Relaxed structures: Mn3O4

One point defect at a time was put into Mn3O4: O vacancy; Mn vacancy (site 2 of 2). The perfect cell has 28 atoms. Its lattice was held, and the atoms relaxed.

Mn3O4 (I41/a), spin-polarized, relaxed in r2SCAN (VASP):
{"group": "I4_1/a", "origin": 2, "cell": {"a": 6.115, "c": 8.247}, "sites": [["Mn", "4a", 0, 0.25, 0.125], ["Mn", "8d", 0, 0, 0.5], ["O", "16f", 0.0357, 0.0186, 0.7321]]}

Mn3O4 (I41/a), spin-polarized, relaxed in PBEsol (Quantum ESPRESSO):
{"group": "I4_1/a", "origin": 2, "cell": {"a": 6.058, "c": 8.113}, "sites": [["Mn", "4a", 0, 0.25, 0.125], ["Mn", "8d", 0, 0, 0.5], ["O", "16f", 0.0362, 0.0162, 0.7344]]}

A neutral O vacancy in Mn3O4 (I41/a), 28-atom cell, spin-polarized, relaxed in r2SCAN (VASP):
27
Lattice="0 6.115 0 6.115 0 0 0 0 -8.2472" pbc="T T T"
O 4.507 2.814 -7.396
O 1.846 2.999 -7.285
Mn 3.085 1.496 -7.247
Mn 3.059 4.556 -7.215
O 1.653 0.199 -7.11
O 4.331 6.078 -7.108
Mn 0.064 3.034 -6.188
O 2.856 4.697 -5.327
Mn 1.542 0.006 -5.16
Mn 4.548 0.015 -5.104
O 3.237 1.369 -5.133
O 0.171 1.366 -5.04
O 5.885 4.705 -5.037
Mn 3.056 3.062 -4.11
O 4.71 0.193 -3.18
O 1.445 5.902 -3.229
Mn 6.111 1.538 -3.124
O 1.363 2.859 -3.069
Mn 0.002 4.6 -3.074
O 4.697 3.28 -2.939
Mn 3.056 0.113 -1.986
O 5.95 1.703 -1.195
O 0.123 4.558 -1.156
Mn 1.578 3.02 -1.084
Mn 4.603 3.073 -1.049
O 3.227 4.455 -0.879
Mn 6.067 0.062 -0.009

A neutral O vacancy in Mn3O4 (I41/a), 28-atom cell, spin-polarized, relaxed in PBEsol (Quantum ESPRESSO):
27
Lattice="0 6.0583 0 6.0583 0 0 0 0 -8.1133" pbc="T T T"
O 4.473 2.778 -7.262
Mn 3.051 1.461 -7.159
O 1.804 2.958 -7.189
Mn 3.023 4.498 -7.095
O 1.618 0.186 -7.011
O 4.3 6.005 -6.999
Mn 0.055 3.014 -6.1
O 2.82 4.625 -5.211
Mn 1.532 0.008 -5.076
Mn 4.506 0.024 -5.021
O 0.176 1.381 -4.974
O 3.199 1.384 -5.036
O 5.834 4.654 -4.965
Mn 3.041 3.025 -4.025
O 1.447 5.866 -3.152
O 4.654 0.205 -3.107
Mn 0.002 1.531 -3.077
O 1.376 2.849 -3.019
Mn 0.005 4.572 -3.018
O 4.653 3.254 -2.914
Mn 3.028 0.12 -1.94
O 5.922 1.691 -1.157
Mn 1.567 2.976 -1.078
O 0.132 4.53 -1.117
Mn 4.542 3.024 -1.038
O 3.173 4.41 -0.891
Mn 6.014 0.059 -0.01

A neutral Mn vacancy (site 2 of 2) in Mn3O4 (I41/a), 28-atom cell, spin-polarized, relaxed in r2SCAN (VASP) (doubtful: the result may have an error that comes from the set-up or the analysis):
27
Lattice="0 6.115 0 6.115 0 0 0 0 -8.2472" pbc="T T T"
Mn 6.036 6.078 -8.169
O 1.697 3.279 -7.427
O 4.497 3.272 -7.39
Mn 3.057 4.586 -7.216
O 1.618 5.901 -7.043
O 4.418 5.894 -7.006
Mn 0.079 3.095 -6.263
O 2.852 4.587 -5.297
Mn 4.546 0.013 -5.165
Mn 1.56 6.049 -5.185
O 0.246 1.37 -5.078
O 2.988 1.102 -5.015
O 6.093 4.802 -5.043
Mn 3.012 2.909 -4.139
O 4.764 0.187 -3.234
O 1.417 5.911 -3.204
Mn 0 1.529 -3.093
Mn 0 4.586 -3.093
O 1.351 2.871 -2.952
O 4.698 3.262 -2.982
Mn 3.103 0.149 -2.046
O 3.127 1.956 -1.17
O 5.869 1.688 -1.107
O 0.022 4.37 -1.142
Mn 1.569 3.044 -1.021
Mn 4.555 3.123 -1
O 3.263 4.586 -0.888

A neutral Mn vacancy (site 2 of 2) in Mn3O4 (I41/a), 28-atom cell, spin-polarized, relaxed in PBEsol (Quantum ESPRESSO) (doubtful: the result may have an error that comes from the set-up or the analysis):
27
Lattice="0 6.0583 0 6.0583 0 0 0 0 -8.1133" pbc="T T T"
Mn 5.984 6.015 -8.036
O 1.666 3.234 -7.281
O 4.475 3.243 -7.245
Mn 3.029 4.544 -7.099
O 1.583 5.845 -6.953
O 4.392 5.853 -6.918
Mn 0.074 3.073 -6.162
O 2.832 4.536 -5.186
Mn 4.498 0.027 -5.086
Mn 1.547 6.002 -5.102
O 0.242 1.384 -5.005
O 6.03 4.759 -4.97
O 2.967 1.124 -4.946
Mn 2.987 2.878 -4.087
O 4.698 0.185 -3.16
O 1.419 5.867 -3.13
Mn 0 1.515 -3.043
O 4.639 3.22 -2.955
Mn 0 4.544 -3.043
O 1.36 2.844 -2.925
Mn 3.071 0.151 -1.998
O 5.817 1.645 -1.08
O 3.092 1.905 -1.139
O 0.028 4.329 -1.115
Mn 1.561 3.002 -0.999
Mn 4.512 3.085 -0.983
O 3.226 4.552 -0.899
